Relaxed structures from a DFT study of these cases:
- an O vacancy with added 2 H near the interface of amorphous HfO2 on amorphous InGa3Zn2O8
- an O vacancy near the interface of amorphous HfO2 on amorphous InGa3Zn2O8

They can include metastable forms and reference structures, such as a clean host or a free molecule. Learned potentials proposed many of the starting structures, and made any amorphous part.

A periodic cell (Ga30H2Hf40In10O159Zn20), relaxed in r2SCAN:
261
Lattice="11 0 0 0 11 0 0 0 25.96" pbc="T T T"
Ga 0.869 4.829 0.184
O 0.668 1.328 0.353
Ga 1.821 9.359 0.53
O 4.232 0.031 0.645
O 4.527 5.744 0.709
O 0.472 8.115 0.836
O 3.458 8.466 0.877
Zn 4.813 1.898 1.022
In 9.755 2.396 1.046
O 10.291 5.825 0.953
O 7.732 9.961 1.299
O 1.849 5.535 1.647
Zn 7.335 0.86 1.658
O 7.182 5.835 1.688
Zn 7.084 8 1.779
In 9.835 9.784 1.775
O 1.123 10.383 1.929
Ga 4.494 9.79 2.049
Ga 1.448 1.286 2.093
O 6.34 2.652 2.081
Zn 5.71 4.573 2.076
O 3.212 2.037 2.275
O 0.653 3.074 2.295
Ga 0.538 6.79 2.256
O 9.024 7.744 2.311
O 9.403 0.843 2.437
Ga 8.879 5.705 2.504
In 3.498 6.786 2.467
O 9.066 3.76 2.69
Zn 2.59 3.888 2.652
O 5.244 8.105 2.828
O 5.771 0.093 2.909
O 1.752 7.883 3.099
O 4.231 4.911 3.334
O 3.383 10.137 3.498
Zn 7.56 2.849 3.647
O 10.642 5.839 3.588
Zn 4.057 0.966 3.727
Ga 10.814 4.002 3.663
Ga 1.536 9.659 3.737
O 10.388 9.595 3.902
O 1.198 0.827 4.016
O 8.186 6.047 4.296
Ga 6.914 10.713 4.291
In 10.118 0.685 4.52
In 9.154 7.92 4.492
O 7.232 8.931 4.527
O 2.043 3.988 4.632
Ga 5.553 8.05 4.667
O 8.074 1.13 4.848
O 3.296 6.803 4.888
O 6.46 3.649 4.999
O 10.469 2.886 5.08
Ga 3.536 5.032 5.15
Ga 7.125 5.254 5.53
In 1.778 2.133 5.571
O 1.597 9.307 5.592
O 3.769 1.355 5.682
O 5.833 6.559 5.686
O 6.073 0.133 5.847
Ga 2.709 7.987 6.106
O 4.483 8.847 6.148
Zn 5.067 2.882 6.157
O 9.718 7.924 6.489
Ga 4.428 10.725 6.52
O 10.538 0.222 6.575
Ga 7.452 1.111 6.718
Zn 0.028 9.332 6.734
Ga 10.338 3.444 6.849
O 4.037 4.425 6.842
O 7.924 5.167 7.223
O 10.55 5.195 7.256
O 0.92 2.616 7.383
Zn 5.583 7.434 7.362
H 2.731 10.663 7.422
O 6.283 2.298 7.533
O 9.007 2.333 7.562
Ga 9.142 6.57 7.592
O 2.04 7.493 7.759
O 8.12 10.833 7.981
Ga 9.841 0.658 8.23
O 7.377 7.624 8.213
O 5.205 10.655 8.229
Zn 0.937 5.913 8.297
In 7.602 3.613 8.668
O 0.382 9.783 8.716
H 4.627 10.025 8.708
Ga 4.158 4.635 8.781
O 4.547 6.713 8.821
Ga 7.625 9.316 8.893
Ga 2.174 10.296 8.875
Zn 1.751 2.599 9.028
Zn 5.378 1.52 9.145
O 3.741 2.809 9.15
O 10.209 6.876 9.23
Ga 2.887 7.4 9.474
O 5.931 4.621 9.587
O 2.406 5.446 9.593
O 3.51 9.223 9.67
O 1.971 0.736 9.961
O 9.861 1.014 10.067
O 7.098 2.048 10.077
In 6.29 6.653 10.119
Ga 10.77 8.634 10.052
O 9.001 9.273 10.193
O 6.392 8.988 10.355
O 8.821 4.153 10.45
O 1.399 7.813 10.633
Ga 9.515 5.863 10.687
O 4.873 0.691 10.842
O 1.132 3.109 10.771
Ga 4.828 9.894 10.934
Ga 8.227 0.925 11.003
Zn 0.47 0.433 11.115
O 8.086 6.875 11.146
In 3.311 1.978 11.226
Ga 1.834 4.779 11.415
Zn 7.177 3.459 11.54
O 3.544 4.018 11.683
O 10.961 5.31 11.679
Ga 7.931 8.797 11.705
O 5.079 6.718 11.835
O 0.131 9.594 11.876
In 10.23 3.121 11.99
O 7.646 10.654 12.21
O 8.291 2.08 12.504
Ga 4.725 5.088 12.499
Ga 1.15 8.03 12.526
O 4.561 9.324 12.586
O 10.964 1.285 12.806
O 2.11 6.316 12.841
O 2.797 0.902 12.939
O 6.234 4.165 12.967
O 1.295 3.719 13.322
Zn 5.735 7.941 13.282
O 10.589 7.391 13.406
O 7.616 8.212 13.395
Zn 10.379 10.405 13.461
Zn 3.411 10.213 13.728
O 9.706 4.169 13.803
Hf 0.245 5.497 13.865
Hf 7.393 0.794 14.085
Hf 1.535 1.934 14.089
O 2.096 8.613 14.102
O 4.296 5.249 14.354
Zn 8.944 7.437 14.565
O 5.708 2.024 14.685
Hf 3.162 6.909 14.736
O 8.919 10.668 14.717
Hf 5.737 4.019 15.023
O 4.916 7.903 15.025
O 0.541 10.803 15.052
O 8.442 2.121 15.334
O 6.106 10.609 15.28
O 1.653 5.643 15.373
O 3.004 2.424 15.492
O 7.33 5.055 15.581
O 10.067 5.933 15.607
O 3.287 10.566 15.609
O 0.36 2.213 15.734
Hf 9.13 4.065 15.802
Hf 9.93 0.842 16.093
Hf 4.592 0.997 16.114
O 7.937 7.875 16.165
Hf 1.528 9.454 16.19
Hf 6.157 8.866 16.449
O 2.673 7.66 16.621
O 10.97 8.089 16.7
O 5.394 3.938 17.01
Hf 1.813 2.985 17.142
O 10.95 4.114 17.061
Hf 0.678 6.194 17.083
O 10.148 10.372 17.482
O 5.939 1.206 17.605
O 5.473 7.184 17.576
O 8.429 4.261 17.712
Hf 9.128 8.489 17.744
Hf 6.846 5.626 17.79
O 9.504 1.822 17.87
O 3.485 1.874 17.889
O 7.5 9.713 17.896
O 2.127 10.063 17.933
O 2.18 4.815 18.011
O 4.943 9.707 17.954
Hf 3.675 8.075 18.445
O 1.03 1.76 18.541
O 8.238 6.84 18.675
Hf 5.27 2.844 18.788
Hf 10.04 3.639 18.894
O 10.745 5.758 18.904
O 1.647 7.503 18.993
Hf 10.073 0.41 19.238
Hf 6.404 10.942 19.218
Hf 2.67 0.496 19.32
O 6.07 4.766 19.404
O 10.134 8.44 19.539
O 3.827 6.448 19.675
O 6.911 2.091 19.781
Hf 1.776 5.611 19.92
O 4.624 0.931 19.986
O 3.251 9.416 20.102
O 8.364 10.804 20.112
O 0.767 10.794 20.193
O 0.72 3.888 20.307
O 8.848 4.524 20.26
O 9.845 2.076 20.446
O 4.181 3.441 20.421
Hf 9.463 6.497 20.44
Hf 0.968 8.769 20.513
O 6.14 9.747 20.928
O 2.358 1.608 21.119
Hf 4.74 5.317 21.172
Hf 7.61 3.247 21.27
O 0.407 6.782 21.265
O 8.047 7.679 21.299
Hf 0.545 2.278 21.514
O 2.655 5.57 21.742
Hf 8.105 9.622 21.792
Hf 4.372 9.041 21.861
O 10.273 9.446 21.924
Hf 4.207 2.008 21.985
O 6.641 4.894 21.966
O 5.293 7.174 22.004
O 2.282 8.426 22.149
O 6.225 2.13 22.489
O 9.14 5.718 22.465
O 4.228 10.963 22.508
O 8.699 2.807 22.922
O 4.25 3.968 22.894
Hf 7.237 6.67 22.93
O 0.472 3.473 23.106
Hf 1.633 6.748 23.069
O 0.421 0.928 23.213
O 7.191 8.7 23.472
O 8.669 10.753 23.462
Hf 10.67 10.135 23.725
Hf 9.653 4.37 23.853
O 3.166 1.714 23.989
O 0.333 8.185 23.962
O 4.28 8.925 24.004
Hf 7.097 2.195 24.386
O 5.799 5.956 24.441
O 3.107 6.353 24.393
O 0.313 5.774 24.509
Hf 3.916 10.861 24.541
Hf 1.276 2.177 24.632
O 6.072 0.307 24.69
O 8.471 6.58 24.727
Hf 4.147 4.477 24.781
O 1.911 10.279 24.914
O 8.032 3.922 25.049
Hf 7.502 9.945 25.122
Hf 4.64 7.45 25.341
O 5.423 2.992 25.39
Hf 10.189 7.34 25.382
O 10.67 3.486 25.507
O 2.335 3.81 25.47
O 9.596 9.402 25.462
O 8.244 1.272 25.836
Zn 7.192 5.477 25.788
O 6.289 8.392 25.955

A periodic cell (Ga30H2Hf40In10O159Zn20), relaxed in r2SCAN:
261
Lattice="11 0 0 0 11 0 0 0 25.96" pbc="T T T"
Ga 0.86 4.839 0.183
O 0.647 1.336 0.344
Ga 1.821 9.347 0.493
O 4.245 0.014 0.653
O 4.521 5.746 0.722
O 0.518 8.07 0.807
O 3.454 8.46 0.897
Zn 4.794 1.893 1.034
O 10.266 5.834 0.959
In 9.737 2.404 1.054
O 7.689 9.973 1.307
Zn 7.302 0.856 1.694
O 1.834 5.538 1.656
O 7.178 5.841 1.689
Zn 7.067 7.994 1.774
In 9.795 9.81 1.778
O 1.078 10.38 1.87
Ga 1.435 1.296 2.078
O 6.325 2.643 2.093
Zn 5.703 4.571 2.074
Ga 4.482 9.794 2.079
O 3.195 2.028 2.26
O 0.641 3.076 2.29
Ga 0.516 6.79 2.251
O 9.014 7.787 2.319
O 9.38 0.847 2.465
Ga 8.871 5.684 2.503
In 3.483 6.788 2.461
Zn 2.597 3.881 2.629
O 9.065 3.753 2.699
O 5.238 8.097 2.861
O 5.733 0.076 2.979
O 1.709 7.867 3.153
O 4.222 4.907 3.347
O 3.321 10.123 3.492
Zn 7.569 2.821 3.644
O 10.605 5.858 3.585
Ga 1.482 9.664 3.629
Ga 10.865 4.031 3.68
Zn 4.015 0.948 3.795
O 10.45 9.592 3.942
O 1.186 0.818 4.004
O 8.151 6.059 4.279
Ga 6.806 10.685 4.41
In 10.107 0.7 4.541
In 9.143 7.916 4.483
O 1.944 4.1 4.581
O 7.199 8.917 4.648
Ga 5.57 7.955 4.694
O 8.037 1.053 4.902
O 3.299 6.827 4.889
O 6.518 3.578 5.042
O 10.455 2.9 5.079
Ga 3.519 5.033 5.147
In 1.757 2.223 5.535
Ga 7.162 5.194 5.525
O 3.717 1.607 5.559
O 5.806 6.437 5.67
O 1.694 9.357 5.666
H 2.085 10.204 5.933
O 5.954 0.177 5.969
Zn 5.055 2.858 6.18
Ga 2.812 7.904 6.221
O 4.566 8.698 6.303
O 9.755 7.902 6.46
O 10.745 0.289 6.586
Ga 7.469 1.116 6.764
Ga 10.342 3.496 6.844
O 4.032 4.451 6.839
Zn 10.894 9.36 6.806
Ga 4.777 10.385 7.088
O 7.886 5.199 7.251
O 10.501 5.244 7.259
O 0.96 2.755 7.369
Zn 5.681 7.203 7.409
O 6.298 2.304 7.575
O 9.042 2.355 7.556
Ga 9.088 6.63 7.632
H 3.139 10.7 7.55
O 2.025 7.462 7.79
O 8.292 10.788 7.84
Ga 9.906 0.706 8.215
O 7.407 7.663 8.217
Zn 0.892 5.891 8.339
O 5.737 10.393 8.627
In 7.64 3.619 8.685
O 0.443 9.753 8.702
Ga 4.189 4.617 8.793
O 4.545 6.622 8.861
Ga 7.447 9.428 8.879
Zn 1.782 2.612 9.011
Ga 2.225 10.215 8.965
O 3.773 2.807 9.142
Zn 5.479 1.489 9.191
O 10.195 6.895 9.238
Ga 2.871 7.329 9.528
O 5.977 4.596 9.634
O 2.369 5.419 9.615
O 3.488 9.113 9.691
O 1.995 0.729 9.913
O 9.926 1.025 10.057
O 7.184 2.018 10.08
Ga 10.721 8.663 10.062
In 6.311 6.628 10.202
O 8.954 9.326 10.155
O 8.859 4.138 10.448
O 6.435 8.822 10.492
O 1.344 7.79 10.639
Ga 9.55 5.849 10.694
Ga 4.892 9.878 10.743
O 4.866 0.698 10.828
O 1.171 3.066 10.782
Ga 8.307 0.897 11.019
Zn 0.523 0.453 11.129
In 3.322 1.977 11.215
O 8.138 6.84 11.194
Ga 1.848 4.746 11.443
Zn 7.195 3.437 11.54
O 3.566 4.006 11.688
O 10.983 5.277 11.684
Ga 7.962 8.778 11.708
O 5.047 6.697 11.87
O 0.121 9.607 11.865
In 10.245 3.118 12.001
O 7.694 10.651 12.226
O 8.319 2.078 12.509
Ga 4.736 5.064 12.529
Ga 1.147 8.027 12.517
O 4.574 9.383 12.46
O 10.962 1.28 12.81
O 2.119 6.304 12.846
O 2.77 0.897 12.911
O 6.256 4.147 12.973
Zn 5.709 8.028 13.227
O 1.307 3.711 13.327
O 10.59 7.383 13.394
O 7.609 8.213 13.404
Zn 10.367 10.409 13.458
Zn 3.451 10.211 13.657
O 9.719 4.17 13.812
Hf 0.256 5.499 13.87
Hf 7.403 0.788 14.084
Hf 1.54 1.921 14.094
O 2.109 8.609 14.079
O 4.307 5.227 14.381
Zn 8.927 7.415 14.553
O 5.711 2.015 14.688
Hf 3.179 6.903 14.722
O 8.924 10.667 14.732
Hf 5.764 4.009 15.03
O 4.918 7.921 14.994
O 0.543 10.811 15.05
O 8.443 2.124 15.339
O 6.117 10.605 15.277
O 1.663 5.644 15.376
O 3.005 2.409 15.492
O 7.349 5.058 15.585
O 10.076 5.941 15.611
O 3.304 10.56 15.55
O 0.356 2.223 15.735
Hf 9.149 4.063 15.808
Hf 9.932 0.846 16.099
Hf 4.597 0.984 16.108
O 7.942 7.864 16.171
Hf 1.559 9.459 16.154
Hf 6.165 8.857 16.432
O 2.686 7.66 16.609
O 10.986 8.107 16.694
O 5.412 3.94 17.015
Hf 1.818 2.992 17.139
O 10.96 4.123 17.066
Hf 0.688 6.21 17.079
O 10.131 10.381 17.492
O 5.944 1.205 17.605
O 5.473 7.182 17.562
O 8.44 4.268 17.717
Hf 9.134 8.493 17.738
Hf 6.855 5.629 17.788
O 9.508 1.831 17.877
O 3.492 1.881 17.887
O 4.944 9.709 17.936
O 7.498 9.705 17.895
O 2.149 10.084 17.899
O 2.189 4.821 18.013
Hf 3.682 8.08 18.432
O 1.035 1.774 18.541
O 8.241 6.845 18.68
Hf 5.275 2.846 18.786
Hf 10.048 3.646 18.896
O 10.752 5.768 18.904
O 1.652 7.512 18.984
Hf 10.07 0.415 19.243
Hf 6.403 10.939 19.209
Hf 2.67 0.501 19.309
O 6.074 4.772 19.407
O 10.136 8.443 19.539
O 3.832 6.459 19.675
O 6.912 2.095 19.785
Hf 1.781 5.62 19.915
O 4.624 0.932 19.985
O 3.251 9.419 20.094
O 8.359 10.808 20.112
O 0.773 10.791 20.175
O 0.725 3.9 20.311
O 8.852 4.527 20.263
O 4.184 3.445 20.419
Hf 9.464 6.503 20.436
O 9.849 2.081 20.454
Hf 0.971 8.773 20.507
O 6.137 9.748 20.927
O 2.357 1.611 21.119
Hf 4.742 5.323 21.166
Hf 7.61 3.252 21.27
O 0.409 6.791 21.265
O 8.05 7.688 21.303
Hf 0.549 2.293 21.516
O 2.656 5.58 21.742
Hf 8.1 9.63 21.794
Hf 4.367 9.045 21.858
O 10.269 9.47 21.92
Hf 4.207 2.01 21.979
O 6.64 4.9 21.969
O 5.293 7.18 22.009
O 2.283 8.433 22.15
O 6.223 2.135 22.494
O 9.14 5.724 22.463
O 4.225 10.966 22.508
O 8.693 2.816 22.931
O 4.245 3.97 22.893
Hf 7.236 6.676 22.928
O 0.467 3.486 23.112
Hf 1.629 6.755 23.066
O 0.418 0.939 23.212
O 7.192 8.705 23.477
O 8.666 10.758 23.474
Hf 10.663 10.15 23.723
Hf 9.643 4.381 23.86
O 3.162 1.722 23.994
O 0.317 8.195 23.953
O 4.278 8.93 24.011
Hf 7.093 2.2 24.393
O 5.79 5.954 24.446
O 3.102 6.357 24.397
O 0.309 5.785 24.513
Hf 3.921 10.872 24.54
Hf 1.269 2.191 24.631
O 6.066 0.31 24.684
O 8.47 6.568 24.723
Hf 4.142 4.474 24.777
O 1.913 10.285 24.897
O 8.027 3.921 25.063
Hf 7.492 9.953 25.127
Hf 4.636 7.45 25.34
O 5.415 2.993 25.399
Hf 10.183 7.35 25.379
O 10.66 3.497 25.513
O 2.329 3.819 25.476
O 9.592 9.407 25.485
Zn 7.184 5.48 25.788
O 8.228 1.272 25.853
O 6.294 8.378 25.949

A periodic cell (Ga30H2Hf40In10O159Zn20), relaxed in r2SCAN:
261
Lattice="11 0 0 0 11 0 0 0 25.96" pbc="T T T"
O 6.269 8.379 0.009
Ga 0.851 4.838 0.171
O 0.633 1.328 0.366
O 4.291 0.018 0.645
Ga 1.794 9.348 0.552
O 4.509 5.749 0.739
O 0.481 8.072 0.818
O 3.445 8.468 0.883
Zn 4.787 1.902 1.026
O 10.256 5.827 0.953
In 9.738 2.425 1.078
O 7.67 9.985 1.299
O 1.822 5.518 1.648
Zn 7.287 0.869 1.682
O 7.158 5.813 1.7
Zn 7.039 7.988 1.796
In 9.759 9.813 1.783
O 1.004 10.363 1.927
Ga 1.413 1.273 2.099
O 6.316 2.639 2.114
Zn 5.694 4.562 2.124
Ga 4.491 9.784 2.057
O 3.164 2.032 2.214
Ga 0.517 6.78 2.249
O 0.615 3.062 2.318
O 8.969 7.767 2.31
O 9.335 0.877 2.46
Ga 8.862 5.71 2.518
In 3.486 6.777 2.463
Zn 2.568 3.868 2.621
O 9.057 3.776 2.714
O 5.219 8.105 2.866
O 5.741 0.086 2.977
O 1.743 7.861 3.086
O 4.176 4.879 3.352
O 3.276 10.188 3.376
O 10.599 5.864 3.584
Zn 4.02 0.946 3.746
Zn 7.576 2.87 3.664
Ga 10.873 4.045 3.711
Ga 1.486 9.643 3.709
O 10.263 9.625 3.9
O 1.147 0.835 4.018
O 8.13 6.099 4.275
Ga 6.805 10.751 4.423
In 10.082 0.707 4.526
In 9.051 7.968 4.509
O 1.879 4.118 4.595
O 7.137 8.978 4.618
Ga 5.442 8.053 4.739
O 8.044 1.137 4.885
O 6.458 3.72 4.95
O 3.392 6.844 4.885
O 10.424 2.906 5.092
Ga 3.452 5.046 5.15
O 3.752 1.807 5.386
In 1.768 2.193 5.525
Ga 7.119 5.292 5.541
O 1.423 9.184 5.508
O 5.903 6.645 5.816
O 4.307 9.019 5.935
O 6.02 0.306 5.966
Zn 5.107 2.907 6.133
Ga 2.689 8.043 6.073
O 9.644 7.896 6.5
O 10.489 0.209 6.554
Zn 10.953 9.313 6.73
Ga 7.54 1.148 6.795
O 4.03 4.48 6.818
Ga 10.332 3.433 6.871
O 8.034 5.05 7.138
Ga 4.882 10.393 7.057
H 2.39 10.589 7.248
O 10.583 5.171 7.313
O 0.942 2.624 7.352
O 6.347 2.385 7.53
Zn 5.745 7.427 7.527
O 9.051 2.302 7.61
Ga 9.161 6.521 7.641
O 2.048 7.472 7.716
H 4.332 0.53 7.977
O 5.942 9.276 7.994
O 8.157 10.84 8.05
Ga 9.896 0.542 8.285
Zn 0.947 5.923 8.345
O 7.601 7.329 8.468
In 7.66 3.633 8.689
O 0.27 9.844 8.72
Ga 4.184 4.713 8.766
Ga 2.15 10.334 8.751
O 4.561 6.66 8.89
Ga 7.567 9.21 8.87
Zn 1.76 2.616 9.005
Zn 5.369 1.659 9.073
O 3.744 2.902 9.14
O 10.276 6.868 9.265
Ga 2.892 7.425 9.438
O 5.979 4.612 9.584
O 2.399 5.464 9.61
O 3.45 9.229 9.553
O 1.975 0.745 9.906
O 9.891 1.032 10.097
O 7.101 2.071 10.092
Ga 10.748 8.656 10.067
In 6.365 6.602 10.227
O 8.973 9.265 10.207
O 8.85 4.18 10.44
O 6.425 8.859 10.497
O 4.872 0.615 10.606
O 1.397 7.841 10.619
Ga 9.556 5.887 10.722
Ga 4.807 9.806 10.742
O 1.141 3.108 10.751
Ga 8.24 0.93 10.988
Zn 0.517 0.435 11.114
In 3.358 1.938 11.161
O 8.153 6.835 11.32
Ga 1.862 4.765 11.409
Zn 7.223 3.474 11.559
O 3.56 3.974 11.689
O 10.994 5.289 11.69
Ga 7.934 8.805 11.739
O 5.085 6.677 11.88
O 0.138 9.606 11.875
In 10.271 3.108 11.989
O 7.655 10.689 12.218
O 4.494 9.334 12.448
O 8.35 2.094 12.49
Ga 4.723 5.048 12.524
Ga 1.171 8.033 12.507
O 0.031 1.284 12.816
O 2.131 6.314 12.832
O 2.877 0.939 12.91
O 6.241 4.133 12.982
Zn 5.696 8.017 13.229
O 1.329 3.726 13.322
O 10.602 7.392 13.39
O 7.582 8.287 13.448
Zn 10.402 10.416 13.46
Zn 3.442 10.211 13.679
O 9.736 4.162 13.804
Hf 0.26 5.503 13.859
Hf 7.429 0.792 14.083
Hf 1.607 1.953 14.076
O 2.11 8.607 14.09
O 4.296 5.23 14.373
Zn 8.939 7.45 14.537
O 5.748 2.014 14.697
Hf 3.178 6.905 14.723
O 8.946 10.671 14.723
Hf 5.735 4.004 15.04
O 4.915 7.927 14.997
O 0.545 10.77 15.056
O 8.49 2.126 15.33
O 6.13 10.605 15.273
O 1.663 5.646 15.368
O 3.072 2.452 15.486
O 7.327 5.052 15.585
O 10.074 5.944 15.599
O 3.299 10.578 15.559
O 0.445 2.177 15.739
Hf 9.13 4.083 15.793
Hf 9.969 0.844 16.093
Hf 4.618 0.982 16.108
O 7.955 7.859 16.17
Hf 1.558 9.443 16.168
Hf 6.176 8.852 16.427
O 2.694 7.65 16.616
O 10.99 8.092 16.706
O 5.41 3.939 17.03
O 10.957 4.103 17.043
Hf 1.843 2.984 17.137
Hf 0.683 6.19 17.073
O 10.137 10.372 17.489
O 5.958 1.202 17.608
O 5.482 7.177 17.562
O 8.442 4.263 17.715
Hf 9.139 8.485 17.742
Hf 6.851 5.619 17.799
O 9.529 1.821 17.872
O 3.502 1.863 17.882
O 4.951 9.704 17.931
O 7.503 9.697 17.895
O 2.156 10.069 17.911
O 2.183 4.817 18.011
Hf 3.686 8.074 18.436
O 1.055 1.776 18.549
O 8.24 6.837 18.687
Hf 5.279 2.835 18.796
Hf 10.056 3.637 18.889
O 10.752 5.755 18.901
O 1.656 7.508 18.997
Hf 10.068 0.405 19.243
Hf 6.406 10.928 19.208
Hf 2.674 0.495 19.31
O 6.084 4.757 19.421
O 10.135 8.434 19.545
O 3.836 6.442 19.669
O 6.918 2.087 19.79
Hf 1.78 5.614 19.918
O 4.628 0.927 19.986
O 3.259 9.411 20.1
O 8.358 10.798 20.113
O 0.772 10.785 20.176
O 0.728 3.893 20.32
O 8.863 4.518 20.267
O 9.857 2.072 20.448
O 4.181 3.437 20.424
Hf 9.461 6.495 20.442
Hf 0.969 8.768 20.511
O 6.135 9.739 20.924
O 2.361 1.595 21.126
Hf 4.737 5.316 21.173
Hf 7.606 3.253 21.27
O 0.403 6.783 21.269
O 8.051 7.679 21.315
Hf 0.554 2.278 21.515
O 2.655 5.585 21.746
Hf 8.093 9.623 21.797
Hf 4.369 9.043 21.863
O 10.261 9.466 21.925
Hf 4.206 2.002 21.988
O 6.634 4.897 21.978
O 5.284 7.173 22.01
O 2.275 8.435 22.156
O 6.22 2.138 22.496
O 9.13 5.719 22.482
O 4.23 10.961 22.519
O 8.696 2.796 22.922
O 4.235 3.962 22.9
Hf 7.224 6.673 22.94
O 0.473 3.463 23.118
Hf 1.621 6.757 23.07
O 0.421 0.922 23.22
O 7.156 8.71 23.47
O 8.657 10.748 23.48
Hf 10.649 10.143 23.731
Hf 9.652 4.355 23.845
O 3.161 1.71 24.008
O 0.31 8.195 23.963
O 4.267 8.921 24.012
Hf 7.092 2.205 24.394
O 3.084 6.348 24.408
O 0.292 5.78 24.507
O 5.771 5.95 24.455
Hf 1.267 2.168 24.647
Hf 3.915 10.859 24.554
O 6.075 0.314 24.682
O 8.429 6.624 24.742
Hf 4.133 4.472 24.781
O 8.017 3.946 25.03
O 1.916 10.29 24.954
Hf 7.475 9.938 25.126
Hf 4.615 7.448 25.348
O 5.414 2.999 25.411
Hf 10.166 7.345 25.384
O 10.654 3.488 25.516
O 2.319 3.811 25.473
O 9.579 9.412 25.496
Zn 7.177 5.487 25.796
O 8.227 1.314 25.868
